Relaxed crystal structures

BaSnSb2S6 (P63/mmc), relaxed in r2SCAN:
{"group": "P6_3/mmc", "cell": {"a": 6.861, "c": 13.624}, "sites": [["Ba", "2c", "1/3", "2/3", 0.25], ["Sn", "2a", 0, 0, 0], ["Sb", "4f", "1/3", "2/3", 0.5251], ["S", "12k", 0.1638, 0.3276, 0.6218]]}

BaSnSb2S6 (R-3), relaxed in r2SCAN:
{"group": "R-3", "cell": {"a": 6.805, "c": 20.381}, "sites": [["Ba", "3b", 0, 0, 0.5], ["Sn", "3a", 0, 0, 0], ["Sb", "6c", 0, 0, 0.3171], ["S", "18f", 0.3261, 0.2482, 0.0792]]}

BaSnSb2S6 (P21/m), relaxed in r2SCAN:
{"group": "P2_1/m", "cell": {"a": 8.57, "b": 3.93, "c": 15.575, "beta": 81.56}, "sites": [["Sn", "2e", 0.1391, 0.25, 0.0645], ["Ba", "2e", 0.5296, 0.75, 0.1478], ["S", "2e", -0.0639, 0.75, 0.0949], ["S", "2e", 0.3255, 0.75, 0.9996], ["S", "2e", 0.2471, 0.25, 0.2017], ["Sb", "2e", 0.6381, 0.25, 0.4209], ["Sb", "2e", 0.0467, 0.75, 0.381], ["S", "2e", 0.5158, 0.75, 0.3485], ["S", "2e", 0.8315, 0.75, 0.5093], ["S", "2e", 0.8835, 0.25, 0.3149]]}

BaSnSb2S6 (P21/m), relaxed in r2SCAN:
{"group": "P2_1/m", "cell": {"a": 8.525, "b": 3.912, "c": 14.727, "beta": 91.85}, "sites": [["Sn", "2e", 0.1882, 0.25, 0.0289], ["Sb", "2e", 0.5324, 0.75, 0.2031], ["S", "2e", 0.0128, 0.75, 0.1024], ["S", "2e", 0.3474, 0.75, 0.9752], ["S", "2e", 0.3167, 0.25, 0.1908], ["Sb", "2e", 0.6516, 0.25, 0.434], ["Ba", "2e", 0.0693, 0.75, 0.328], ["S", "2e", 0.45, 0.75, 0.36], ["S", "2e", 0.8399, 0.75, 0.4945], ["S", "2e", 0.7675, 0.25, 0.2822]]}

BaSnSb2S6 (C2/c), relaxed in r2SCAN:
{"group": "C2/c", "cell": {"a": 18.347, "b": 7.908, "c": 9.567, "beta": 113.98}, "sites": [["Sn", "4e", 0, 0.6136, 0.25], ["Ba", "4e", 0, 0.1041, 0.25], ["S", "8f", 0.0412, 0.7874, 0.0924], ["S", "8f", 0.1207, 0.4518, 0.3729], ["S", "8f", 0.1804, 0.9116, 0.4475], ["Sb", "8f", 0.1984, 0.6752, 0.3025]]}

BaSnSb2S6 (P-31c), relaxed in r2SCAN:
{"group": "P-31c", "cell": {"a": 6.805, "c": 13.591}, "sites": [["Ba", "2c", "1/3", "2/3", 0.25], ["Sn", "2b", 0, 0, 0], ["Sb", "4f", "1/3", "2/3", 0.5238], ["S", "12i", 0.3265, 0.2488, 0.1185]]}

BaSnSb2S6 (P-1), relaxed in r2SCAN:
{"group": "P-1", "cell": {"a": 6.879, "b": 6.908, "c": 7.285, "alpha": 68.96, "beta": 103.78, "gamma": 119.99}, "sites": [["Sn", "1a", 0, 0, 0], ["Ba", "1h", 0.5, 0.5, 0.5], ["Sb", "2i", 0.67, 0.3215, 0.0465], ["S", "2i", 0.3498, 0.1451, 0.2401], ["S", "2i", 0.796, 0.0267, 0.2326], ["S", "2i", 0.9146, 0.5924, 0.2418]]}

BaSnSb2S6 (Cc), relaxed in r2SCAN:
{"group": "Cc", "cell": {"a": 15.219, "b": 9.606, "c": 8.191, "beta": 85.91}, "sites": [["Sb", "4a", 0, 0.6621, 0.25], ["Ba", "4a", -0.0102, 0.0908, 0.2694], ["S", "4a", 0.0842, 0.8235, 0.0915], ["S", "4a", 0.9206, 0.8034, 0.4401], ["S", "4a", 0.1002, 0.5049, 0.3527], ["S", "4a", 0.8861, 0.5496, 0.1147], ["S", "4a", 0.1665, 0.8645, 0.5147], ["S", "4a", 0.8188, 0.9182, 0.0543], ["Sn", "4a", 0.2302, 0.6867, 0.2968], ["Sb", "4a", 0.7662, 0.7189, 0.2176]]}

BaSnSb2S6 (C2/c), relaxed in r2SCAN:
{"group": "C2/c", "cell": {"a": 15.366, "b": 9.688, "c": 7.993, "beta": 92.8}, "sites": [["Ba", "4e", 0, 0.085, 0.25], ["Sn", "4e", 0, 0.6595, 0.25], ["Sb", "8f", 0.2234, 0.3042, 0.7102], ["S", "8f", 0.0855, 0.1862, 0.9237], ["S", "8f", 0.1105, 0.4742, 0.6203], ["S", "8f", 0.178, 0.1115, 0.5255]]}

BaSnSb2S6 (C2/c), relaxed in r2SCAN:
{"group": "C2/c", "cell": {"a": 13.799, "b": 13.103, "c": 6.846, "beta": 87.12}, "sites": [["Sn", "4e", 0, 0.9238, 0.25], ["Ba", "4e", 0, 0.2751, 0.25], ["S", "8f", 0.1088, 0.0551, 0.0654], ["S", "8f", 0.1109, 0.2126, 0.6234], ["S", "8f", 0.3358, 0.0678, 0.7458], ["Sb", "8f", 0.2417, 0.914, -0.0349]]}

CaSnSb2S6 (C2/c), relaxed in r2SCAN:
{"group": "C2/c", "cell": {"a": 13.218, "b": 12.288, "c": 6.749, "beta": 92.26}, "sites": [["Sn", "4e", 0, 0.9212, 0.25], ["Ca", "4e", 0, 0.2664, 0.25], ["S", "8f", 0.113, 0.0641, 0.0846], ["S", "8f", 0.1083, 0.2242, 0.6077], ["S", "8f", 0.3464, 0.0847, 0.804], ["Sb", "8f", 0.2526, 0.9129, -0.0071]]}

BaSnSb2S6 (C2/c), relaxed in r2SCAN:
{"group": "C2/c", "cell": {"a": 11.998, "b": 6.897, "c": 14.234, "beta": 108.38}, "sites": [["Sn", "4a", 0, 0, 0], ["Ba", "4e", 0, 0.5755, 0.25], ["Sb", "8f", 0.1739, 0.5026, 0.0227], ["S", "8f", 0.0958, 0.2798, 0.1188], ["S", "8f", 0.8797, 0.9418, 0.1169], ["S", "8f", 0.1582, 0.7871, 0.1208]]}

BaSnSb2S6 (C2/c), relaxed in r2SCAN:
{"group": "C2/c", "cell": {"a": 11.971, "b": 6.912, "c": 18.355, "beta": 132.74}, "sites": [["Sn", "4a", 0, 0, 0], ["Ba", "4e", 0, 0.9254, 0.25], ["Sb", "8f", 0.3568, 0.0039, 0.0231], ["S", "8f", 0.2899, 0.0611, 0.1204], ["S", "8f", 0.0087, 0.2167, 0.1165], ["S", "8f", 0.0754, 0.7241, 0.121]]}

BaSnSb2S6 (C2/c), relaxed in r2SCAN:
{"group": "C2/c", "cell": {"a": 6.919, "b": 11.948, "c": 13.873, "beta": 99.81}, "sites": [["Sn", "4a", 0, 0, 0], ["Ba", "4e", 0, 0.7467, 0.25], ["Sb", "8f", 0.0101, 0.3332, 0.0212], ["S", "8f", 0.1045, 0.1653, 0.1176], ["S", "8f", 0.2534, 0.8852, 0.1144], ["S", "8f", 0.7623, 0.9518, 0.1181]]}

BaSnSb2S6 (Pmn21), relaxed in r2SCAN:
{"group": "Pmn2_1", "cell": {"a": 3.893, "b": 8.566, "c": 15.031}, "sites": [["Sn", "2a", 0, 0.9448, 0.04], ["Sb", "2a", 0.5, 0.3095, 0.208], ["Sb", "2a", 0, 0.4212, 0.426], ["Ba", "2a", 0.5, 0.8314, 0.3018], ["S", "2a", 0.5, 0.7559, 0.087], ["S", "2a", 0.5, 0.104, 0.9731], ["S", "2a", 0, 0.0702, 0.1889], ["S", "2a", 0.5, 0.2, 0.3572], ["S", "2a", 0.5, 0.6004, 0.4719], ["S", "2a", 0, 0.5203, 0.2585]]}

BaSnSb2S6 (C2/c), relaxed in r2SCAN+rVV10:
{"group": "C2/c", "cell": {"a": 11.895, "b": 6.88, "c": 18.266, "beta": 133.7}, "sites": [["Sn", "4a", 0, 0, 0], ["Ba", "4e", 0, 0.9333, 0.25], ["Sb", "8f", 0.3573, 0.0045, 0.0235], ["S", "8f", 0.295, 0.0589, 0.1236], ["S", "8f", 0.0148, 0.2185, 0.1191], ["S", "8f", 0.0808, 0.7241, 0.1238]]}

BaSnSb2S6 (P21/m), relaxed in r2SCAN+rVV10:
{"group": "P2_1/m", "cell": {"a": 8.44, "b": 3.892, "c": 14.602, "beta": 91.2}, "sites": [["Sn", "2e", 0.1884, 0.25, 0.0299], ["Sb", "2e", 0.5378, 0.75, 0.2012], ["S", "2e", 0.0101, 0.75, 0.1034], ["S", "2e", 0.3497, 0.75, 0.9744], ["S", "2e", 0.3171, 0.25, 0.1913], ["Sb", "2e", 0.6498, 0.25, 0.4343], ["Ba", "2e", 0.0723, 0.75, 0.3273], ["S", "2e", 0.4502, 0.75, 0.3597], ["S", "2e", 0.8397, 0.75, 0.4945], ["S", "2e", 0.7685, 0.25, 0.2802]]}

BaBi2SnS6 (C2/c), relaxed in r2SCAN:
{"group": "C2/c", "cell": {"a": 11.812, "b": 6.89, "c": 17.241, "beta": 118.81}, "sites": [["Sn", "4a", 0, 0, 0], ["Ba", "4e", 0, 0.8286, 0.25], ["Bi", "8f", 0.3327, 0.004, 0.0004], ["S", "8f", 0.2296, 0.1597, 0.1018], ["S", "8f", -0.0811, 0.1492, 0.1001], ["S", "8f", 0.0703, 0.7007, 0.1003]]}

BaBi2SnS6 (P21/m), relaxed in r2SCAN:
{"group": "P2_1/m", "cell": {"a": 8.645, "b": 3.999, "c": 14.556, "beta": 92.47}, "sites": [["Sn", "2e", 0.1857, 0.25, 0.0313], ["Bi", "2e", 0.5381, 0.75, 0.1958], ["S", "2e", 0.011, 0.75, 0.1012], ["S", "2e", 0.3469, 0.75, 0.9786], ["S", "2e", 0.311, 0.25, 0.1915], ["Bi", "2e", 0.6556, 0.25, 0.4346], ["Ba", "2e", 0.0674, 0.75, 0.3279], ["S", "2e", 0.4463, 0.75, 0.363], ["S", "2e", 0.8458, 0.75, 0.5005], ["S", "2e", 0.7695, 0.25, 0.2718]]}

BaSnSb2S6 (P-1), relaxed in r2SCAN:
{"group": "P-1", "cell": {"a": 6.916, "b": 6.918, "c": 13.98, "alpha": 102.86, "beta": 77.03, "gamma": 120.12}, "sites": [["Sn", "1a", 0, 0, 0], ["Sn", "1b", 0, 0, 0.5], ["Ba", "2i", 0.4105, 0.7431, 0.2502], ["Sb", "2i", 0.661, 0.343, 0.022], ["Sb", "2i", 0.6703, 0.323, 0.4776], ["S", "2i", 0.2952, 0.2639, 0.1186], ["S", "2i", 0.7416, 0.14, 0.1169], ["S", "2i", 0.864, 0.7088, 0.1201], ["S", "2i", 0.3638, 0.1906, 0.3795], ["S", "2i", 0.8099, 0.0681, 0.3806], ["S", "2i", 0.931, 0.6367, 0.3837]]}

BaSnSb2S6 (P21/c), relaxed in r2SCAN:
{"group": "P2_1/c", "cell": {"a": 14.772, "b": 9.198, "c": 18.553, "beta": 123.35}, "sites": [["Ba", "4e", 0.0615, 0.0775, 0.3944], ["Ba", "4e", 0.4253, 0.5697, 0.604], ["Sn", "4e", 0.3571, 0.6631, 0.816], ["Sn", "4e", 0.3981, 0.1474, 0.4584], ["Sb", "4e", 0.1053, 0.6682, 0.5578], ["Sb", "4e", 0.1306, 0.1775, 0.189], ["Sb", "4e", 0.2102, 0.0449, 0.8658], ["Sb", "4e", 0.3045, 0.5299, 0.1685], ["S", "4e", 0.0386, 0.1632, 0.7593], ["S", "4e", 0.0502, 0.5312, 0.4258], ["S", "4e", 0.0957, 0.135, 0.582], ["S", "4e", 0.207, 0.6484, 0.227], ["S", "4e", 0.2271, 0.675, 0.0338], ["S", "4e", 0.2497, 0.529, 0.8629], ["S", "4e", 0.2615, 0.5062, 0.6644], ["S", "4e", 0.2743, 0.2173, 0.9911], ["S", "4e", 0.3266, 0.1784, 0.8265], ["S", "4e", 0.4499, 0.6744, 0.4497], ["S", "4e", 0.4599, 0.7098, 0.2603], ["S", "4e", 0.4874, 0.5204, 0.094]]}

KSb3S6 (C2/c), relaxed in r2SCAN:
{"group": "C2/c", "cell": {"a": 11.815, "b": 6.835, "c": 18.741, "beta": 131.86}, "sites": [["Sb", "4a", 0, 0, 0], ["K", "4e", 0, 0.933, 0.25], ["Sb", "8f", 0.3467, 0.0018, 0.0123], ["S", "8f", 0.2835, 0.0655, 0.1116], ["S", "8f", 0.0022, 0.2153, 0.1104], ["S", "8f", 0.0704, 0.7201, 0.1122]]}

KSb3S6 (C2/c), relaxed in r2SCAN:
{"group": "C2/c", "cell": {"a": 11.139, "b": 8.721, "c": 11.216, "beta": 104.18}, "sites": [["K", "4e", 0, 0.0678, 0.25], ["Sb", "4c", 0.25, 0.25, 0], ["Sb", "8f", 0.0986, 0.4173, 0.6494], ["S", "8f", 0.0192, 0.1968, 0.9584], ["S", "8f", 0.2183, 0.4609, 0.4944], ["S", "8f", 0.2443, 0.252, 0.2259]]}

BaSnSb2S6 (P21/c), relaxed in r2SCAN+rVV10:
{"group": "P2_1/c", "cell": {"a": 14.696, "b": 8.978, "c": 18.474, "beta": 123.39}, "sites": [["Ba", "4e", 0.061, 0.0848, 0.3954], ["Ba", "4e", 0.4272, 0.5785, 0.605], ["Sn", "4e", 0.3575, 0.6624, 0.8143], ["Sn", "4e", 0.397, 0.1485, 0.4596], ["Sb", "4e", 0.1068, 0.6682, 0.5569], ["Sb", "4e", 0.1318, 0.1744, 0.1932], ["Sb", "4e", 0.2073, 0.0352, 0.8663], ["Sb", "4e", 0.3036, 0.5208, 0.1674], ["S", "4e", 0.0359, 0.1595, 0.7585], ["S", "4e", 0.0526, 0.5235, 0.4259], ["S", "4e", 0.0947, 0.1376, 0.5821], ["S", "4e", 0.2058, 0.6477, 0.2253], ["S", "4e", 0.2282, 0.6712, 0.0324], ["S", "4e", 0.2485, 0.5323, 0.8634], ["S", "4e", 0.2649, 0.5014, 0.666], ["S", "4e", 0.275, 0.2117, 0.9933], ["S", "4e", 0.3231, 0.1768, 0.8256], ["S", "4e", 0.4492, 0.6703, 0.4481], ["S", "4e", 0.462, 0.7046, 0.2606], ["S", "4e", 0.4869, 0.5248, 0.0944]]}
